Relaxed surfaces of Ti2MoFe6 (P63/mmc)

Miller indices refer to the conventional cell with roughly a = 4.8 Å, c = 23.6 Å. A slab's termination, or an adsorbate's site, needn't be the most stable one. Unless it was free, the lattice is the bulk crystal's, which may come from another functional.

A (0001) slab (24 Fe, 4 Mo and 8 Ti atoms, net moment 50 μB), relaxed in r2SCAN with the first 22 atoms held:
36
Lattice="4.8128 0 0 -2.4064 4.168 0 0 0 37.7505" pbc="T T F"
Ti 0 0 11.734
Fe -1.187 2.093 13.245
Fe 1.187 2.093 13.245
Fe 0 4.149 13.245
Ti 0 0 14.756
Fe 2.406 1.389 15.224
Mo 0 2.779 15.652
Fe 1.204 0.695 17.18
Fe 3.608 0.695 17.18
Fe 2.406 2.777 17.18
Ti 0 2.779 18.611
Fe 0 0 19.14
Ti 2.406 1.389 19.67
Fe 0 1.391 21.1
Fe -1.202 3.473 21.1
Fe 1.202 3.473 21.1
Mo 2.406 1.389 22.628
Fe 0 2.779 23.056
Ti 0 0 23.524
Fe 2.406 0.019 25.035
Fe 1.219 2.075 25.035
Fe 3.593 2.075 25.035
Fe 0 0 7.382
Ti 0 2.779 8.007
Fe 1.205 0.696 9.291
Fe 3.608 0.696 9.291
Fe 2.406 2.777 9.291
Mo 0 2.779 10.856
Fe 2.406 1.389 11.25
Ti 0 0 26.553
Fe 0 2.779 27.016
Mo 2.406 1.389 27.44
Fe 0 1.374 28.986
Fe -1.216 3.481 28.986
Fe 1.216 3.481 28.986
Ti 2.406 1.389 30.157

A (0001) slab (24 Fe, 4 Mo and 8 Ti atoms, net moment 52.2 μB), relaxed in r2SCAN with the first 20 atoms held:
36
Lattice="4.8128 0 0 -2.4064 4.168 0 0 0 36.8496" pbc="T T F"
Fe 2.406 1.389 11.796
Ti 0 0 12.263
Fe -1.187 2.093 13.775
Fe 1.187 2.093 13.775
Fe 0 4.149 13.775
Ti 0 0 15.286
Fe 2.406 1.389 15.753
Mo 0 2.779 16.182
Fe 1.204 0.695 17.71
Fe 3.608 0.695 17.71
Fe 2.406 2.777 17.71
Ti 0 2.779 19.14
Fe 0 0 19.67
Ti 2.406 1.389 20.199
Fe 0 1.391 21.63
Fe -1.202 3.473 21.63
Fe 1.202 3.473 21.63
Mo 2.406 1.389 23.157
Fe 0 2.779 23.586
Ti 0 0 24.053
Ti 2.406 1.389 7.532
Fe 0 0 7.794
Ti 0 2.779 8.48
Fe 1.203 0.695 9.83
Fe 3.609 0.695 9.83
Fe 2.406 2.778 9.83
Mo 0 2.779 11.372
Fe 2.406 0.02 25.564
Fe 1.221 2.074 25.564
Fe 3.592 2.074 25.564
Ti 0 0 27.069
Fe 0 2.779 27.537
Mo 2.406 1.389 28.007
Fe 0 1.373 29.461
Fe -1.218 3.482 29.461
Fe 1.218 3.482 29.461
